Relaxed structures: amorphous Zr54Ti30Nb16 oxide

A learned potential made each cell by melting and quenching, and DFT then relaxed it at 0 K.

A cell of the glass, with its volume free (Nb6O67Ti9Zr17), relaxed in r2SCAN+rVV10:
99
Lattice="10.7229 0 0 0 10.7229 0 0 0 10.7229" pbc="T T T"
O 7.152 5.756 0.084
Zr 1.289 6.159 0.094
O 9.006 3.776 0.223
O 5.26 7.651 0.221
O 1.931 1.843 0.29
Ti 3.523 2.876 0.288
O 10.228 1.267 0.362
O 2.494 4.347 0.412
Ti 7.199 3.989 0.564
Ti 9.579 8.294 0.718
Zr 3.339 8.966 0.701
Zr 0.412 3.253 0.76
O 4.794 10.243 0.796
O 1.498 10.035 1.021
O 7.41 1.432 1.171
Ti 6.736 7.341 1.375
O 2.913 6.882 1.492
O 0.442 7.671 1.595
O 4.524 2.066 1.74
O 0.303 5.113 1.701
O 9.524 9.807 1.787
Nb 9.121 1.062 1.963
O 8.651 7.11 1.97
Zr 5.866 0.401 2.145
O 7.261 3.954 2.368
O 6.446 8.961 2.429
O 9.994 2.718 2.492
O 2.021 2.627 2.798
O 3.996 4.584 2.794
O 6.102 6.428 2.764
O 2.907 9.261 2.756
Zr 0.78 9.537 2.86
Zr 10.207 6.316 3.075
Nb 3.306 6.205 3.172
O 7.779 0.376 3.418
O 10.538 0.558 3.398
Zr 3.99 2.699 3.64
O 4.603 0.664 3.856
O 1.616 5.866 3.915
O 4.161 7.636 4.126
O 10.66 8.041 4.1
Zr 0.729 2.225 4.186
Ti 7.415 4.118 4.157
Zr 6.213 7.92 4.215
O 8.746 5.637 4.425
O 5.643 3.726 4.609
O 8.531 2.826 4.697
Zr 3.549 9.667 4.69
O 1.558 10.098 4.702
O 8.006 8.447 5.08
Ti 8.236 10.337 5.069
O 0.18 3.965 5.241
O 2.741 2.803 5.26
O 5.447 9.359 5.461
O 3.674 5.394 5.579
O 6.285 6.564 5.777
O 9.885 10.361 5.837
Nb 1.733 5.003 5.974
Zr 0.622 8.665 5.967
O 0.944 1.487 6.147
O 7.213 0.43 6.223
O 2.692 8.479 6.232
Ti 9.2 3.608 6.292
O 7.404 4.49 6.292
Zr 8.32 6.578 6.35
Nb 5.335 4.929 6.401
O 1.043 6.585 6.496
O 3.731 0.256 6.93
O 4.98 3.131 7.11
O 9.647 7.984 7.151
Zr 2.665 2.025 7.304
O 9.637 5.118 7.301
Zr 5.734 10.29 7.313
Ti 10.498 0.739 7.372
O 9.442 2.305 7.405
O 2.062 4.05 7.485
O 0.864 9.71 7.707
O 7.11 8.878 8.013
O 5.227 5.678 8.117
Zr 2.718 8.89 8.235
O 4.721 8.654 8.322
O 9.019 10.635 8.337
O 7.852 6.52 8.353
O 1.094 1.34 8.604
Nb 8.983 8.883 8.727
O 6.107 0.978 8.783
Nb 5.759 2.76 8.847
O 7.379 3.681 9.025
Zr 6.096 7.327 9.109
O 3.718 2.432 9.189
Zr 9.142 5.116 9.347
O 2.754 10.229 9.723
O 0.377 4.536 9.808
O 2.359 7.585 9.762
O 10.062 6.824 10.089
O 10.357 9.387 10.065
Ti 1.077 0.319 10.285
O 7.898 8.369 10.419
O 5.442 3.468 10.645

A cell of the glass, with its volume free (Nb6O69Ti10Zr17), relaxed in r2SCAN+rVV10:
102
Lattice="10.739 0 0 0 10.739 0 0 0 10.739" pbc="T T T"
O 7.773 4.114 0.348
O 8.774 6.221 0.341
O 5.528 2.27 0.532
Ti 10.438 7.098 0.452
Zr 8.396 10.152 0.481
O 5.015 4.725 0.594
O 4.468 8.066 0.569
O 8.143 1.511 0.805
O 10.405 0.42 0.953
Zr 6.719 5.793 1.019
O 9.874 8.735 0.994
O 3.843 0.084 1.063
O 6.509 10.115 1.33
Ti 4.065 3.411 1.488
O 1.671 9.744 1.502
O 0.528 5.997 1.626
Ti 0.664 4.173 1.73
Nb 3.683 9.133 1.928
O 2.203 3.193 2.002
O 9.773 3.598 2.335
O 6.352 7.202 2.413
Ti 0.157 10.045 2.544
O 3.655 5.067 2.615
Zr 8.859 1.711 2.748
O 8.684 10.307 2.662
O 2.737 7.732 2.807
O 6.49 4.798 2.967
O 4.58 2.719 3.066
Ti 6.641 10.162 3.063
O 4.826 9.616 3.322
O 10.707 1.047 3.395
O 10.566 8.366 3.441
O 6.864 1.21 3.465
O 8.565 6.353 3.727
O 0.895 4.487 3.799
Nb 2.833 4.167 3.943
O 1.652 9.999 4.002
Nb 6.627 6.407 4.13
O 8.298 3.076 4.218
Zr 9.638 4.71 4.189
Zr 6.177 3.098 4.34
Zr 1.618 7.837 4.371
O 7.233 8.73 4.386
O 2.373 2.247 4.619
Ti 1.172 0.847 4.864
O 2.652 5.997 4.997
Zr 9.242 8.199 5.026
O 10.658 6.598 5.249
O 4.168 3.906 5.303
O 5.198 7.113 5.324
O 6.643 4.783 5.533
O 10.173 9.993 5.515
O 10.701 2.008 5.795
O 5.606 1.885 5.912
O 7.685 6.975 5.998
O 2.775 8.397 6.023
O 9.491 4.41 6.188
Ti 6.358 8.623 6.157
O 2.308 0.529 6.414
Zr 3.582 2.238 6.407
Ti 3.447 6.661 6.495
O 5.08 9.87 6.46
O 7.65 9.766 6.901
O 8.203 1.574 7.017
Nb 9.719 2.653 7.205
O 9.753 8.005 7.175
Zr 6.385 0.641 7.331
Zr 10.35 6.012 7.269
Zr 6.677 5.716 7.377
O 1.655 6.276 7.391
O 4.576 5.493 7.488
Zr 9.998 9.964 7.527
Zr 3.151 9.808 7.58
O 6.085 7.702 7.773
O 2.819 3.36 7.903
O 4.325 1.074 7.979
O 0.068 4.066 8.239
O 1.154 9.532 8.218
O 0.101 1.473 8.313
O 8.459 5.488 8.373
O 3.457 7.735 8.399
O 6.08 3.548 8.766
O 8.74 2.977 9.132
Ti 1.957 6.889 9.168
O 4.559 9.763 9.235
Zr 1.435 2.747 9.28
Zr 4.349 4.539 9.335
O 6.632 0.801 9.377
O 10.676 6.27 9.441
O 9.532 10.089 9.484
O 2.202 0.758 9.731
O 5.891 6.181 9.725
Nb 5.526 8.137 9.651
Ti 9.33 4.683 9.848
O 2.636 5.478 9.948
Zr 4.342 0.958 10.154
Nb 7.145 2.528 10.183
O 7.167 8.624 10.192
Zr 0.808 10.112 10.342
O 3.351 2.915 10.369
O 1.29 8.067 10.434
O 0.224 3.718 10.707

A cell of the glass, with its volume free (Nb6O67Ti9Zr17), relaxed in r2SCAN+rVV10:
99
Lattice="10.8163 0 0 0 10.8163 0 0 0 10.8163" pbc="T T T"
O 5.229 9.905 0.113
Ti 7.076 6.624 0.285
Zr 10.639 6.558 0.321
O 4.923 2.154 0.438
O 7.477 2.214 0.45
O 1.732 5.93 0.484
O 5.634 5.099 0.633
O 1.908 10.372 0.685
O 10.581 1.648 0.793
O 8.749 6.596 1.123
Zr 6.471 0.433 1.164
O 2.584 2.238 1.241
Zr 3.457 9.332 1.343
O 10.238 4.48 1.421
Ti 0.824 3.409 1.464
O 3.804 6.381 1.827
Nb 0.741 0.349 1.921
O 6.32 7.305 1.884
O 4.317 0.197 2.273
Ti 4.158 2.189 2.26
O 0.244 6.742 2.435
O 10.129 10.109 2.37
Nb 5.457 5.463 2.585
Ti 2.042 6.234 2.629
O 1.781 4.472 2.654
O 6.037 1.862 2.793
O 7.289 4.721 2.761
O 2.454 8.393 2.819
O 6.749 10.112 2.763
O 0.689 2.134 2.928
O 4.48 3.913 2.904
Zr 9.359 5.656 3.108
O 8.633 1.292 3.347
O 1.682 10.77 3.524
O 8.57 7.343 3.726
Zr 6.745 8.282 3.764
Zr 7.499 2.895 3.904
Ti 9.421 10.699 4.062
O 3.573 1.731 4.159
O 9.328 3.808 4.172
O 5.484 6.489 4.162
Zr 5.279 0.291 4.317
O 2.203 6.628 4.565
O 5.166 9.205 4.569
Nb 1.705 1.755 4.659
Nb 1.821 8.632 4.689
O 10.815 8.928 4.731
O 8.21 9.616 4.883
O 1.367 3.523 5.102
O 10.638 0.857 5.165
O 10.162 6.037 5.22
O 6.753 1.505 5.266
O 6.749 4.22 5.38
O 2.853 9.8 5.608
O 7.143 7.399 5.811
Zr 9.223 7.898 5.789
Zr 10.362 4.111 5.924
Nb 6.055 5.764 6.071
O 4.24 5.514 6.409
O 5.07 0.38 6.511
O 1.926 1.28 6.481
Zr 2.305 5.964 6.646
O 1.592 7.836 6.759
O 8.667 1.186 7.016
O 9.754 9.534 7.14
Nb 6.898 1.012 7.214
Zr 10.755 0.569 7.266
Zr 3.296 0.069 7.397
O 8.956 4.415 7.356
O 0.843 4.904 7.417
O 0.016 2.603 7.485
O 6.652 5.75 7.829
O 9.011 7.314 7.795
O 7.043 10.088 8.195
O 1.458 10.205 8.177
O 3.927 9.135 8.293
Ti 8.439 5.693 8.446
O 6.428 2.312 8.479
O 2.741 6.449 8.65
Zr 1.893 8.357 8.843
Ti 0.001 3.784 8.917
O 3.397 1.334 9.009
Zr 9.061 9.22 9.028
O 9.944 0.275 9.214
Zr 5.675 8.911 9.286
O 10.146 5.477 9.521
O 9.354 2.902 9.578
O 4.1 4.067 9.72
O 7.605 7.99 9.916
O 10.808 8.232 9.872
O 5.347 7.077 9.979
O 7.601 5.059 10.065
Ti 3.174 2.567 10.22
O 1.343 3.351 10.172
Zr 6.304 3.465 10.184
Ti 9.131 1.392 10.518
Zr 3.679 6.028 10.487
O 3.001 8.156 10.602
O 8.043 10.599 10.809

A cell of the glass, with its volume free (Nb6O69Ti10Zr17), relaxed in r2SCAN+rVV10:
102
Lattice="10.6868 0 0 0 10.6868 0 0 0 10.6868" pbc="T T T"
O 1.945 1.994 0.031
Zr 6.486 7.255 0.128
Ti 4.387 9.802 0.223
O 2.628 4.798 0.448
O 0.325 9.364 0.436
O 7.318 0.374 0.525
O 10.169 1.01 0.635
O 4.644 6.347 0.679
O 8.499 7.943 0.804
O 4.575 0.855 1.131
O 0.023 3.76 1.146
O 1.716 7.085 1.114
O 7.845 2.862 1.159
Zr 9.069 10.039 1.249
O 5.862 8.847 1.276
Ti 9.572 2.473 1.619
O 5.465 3.478 1.572
O 10.217 6.175 1.65
Nb 2.803 1.504 1.843
O 3.521 8.915 1.752
Nb 1.257 5.054 1.895
O 7.016 6.133 1.909
Zr 6.361 1.444 2.178
O 1.632 0.216 2.38
O 2.047 3.11 2.451
Zr 5.085 5.422 2.506
Zr 1.577 8.796 2.567
O 8.357 0.708 2.717
Zr 8.732 7.104 2.723
O 10.042 8.829 2.703
O 3.111 5.275 2.799
Ti 4.971 8.876 3.011
O 3.752 1.73 3.51
O 9.959 2.419 3.458
O 5.63 10.578 3.483
O 0.849 4.882 3.738
O 7.353 8.346 3.72
O 4.81 7.189 3.765
O 6.846 2.343 3.936
O 1.59 7.445 3.961
O 5.046 4.298 4.167
O 3.359 9.313 4.168
Zr 2.984 3.713 4.305
O 9.61 6.476 4.438
Nb 8.624 1.748 4.576
O 8.425 3.794 5.053
O 8.43 10.561 5.145
Zr 4.1 0.405 5.179
Ti 0.95 6.07 5.203
Ti 6.261 3.67 5.393
Nb 7.358 9.088 5.423
O 2.75 5.601 5.451
O 6.812 5.569 5.506
Zr 3.441 7.599 5.492
O 1.602 3.185 5.579
O 5.495 9.211 5.641
O 2.186 0.485 5.723
O 4.478 2.508 5.727
Ti 8.693 5.447 5.664
O 9.779 1.884 6.237
O 7.064 2.125 6.391
O 1.463 7.55 6.39
O 7.982 7.575 6.479
O 10.479 5.445 6.624
Zr 1.162 1.775 6.8
O 4.883 7.122 6.958
O 4.833 0.373 7.136
O 3.211 9.056 7.136
O 5.657 4.159 7.224
O 10.216 8.994 7.404
O 8.286 4.917 7.486
Zr 6.417 6.011 7.592
O 7.298 9.841 7.564
Zr 8.476 2.6 7.736
Ti 1.417 8.852 7.698
Zr 4.898 2.283 7.766
Zr 5.166 9.111 7.882
O 2.859 2.294 7.953
Ti 8.686 8.529 8.142
O 0.555 3.424 8.299
O 1.057 0.112 8.451
Nb 10.087 4.989 8.589
O 9.005 1.095 8.793
O 3.15 5.56 8.79
O 6.74 7.756 8.82
O 6.726 2.115 8.999
O 9.365 6.909 9.009
O 1.575 7.911 9.258
Ti 7.476 0.23 9.362
Zr 2.423 3.615 9.449
O 8.913 3.859 9.499
O 5.55 10.327 9.519
O 4.499 3.248 9.637
O 6.511 5.43 9.689
O 4.286 8.15 9.728
O 8.716 9.526 9.732
O 0.636 5.586 9.887
Ti 1.052 0.3 10.225
Nb 3.021 6.652 10.221
Zr 6.398 3.609 10.442
O 2.718 10.304 10.458
Zr 10.52 7.399 10.655
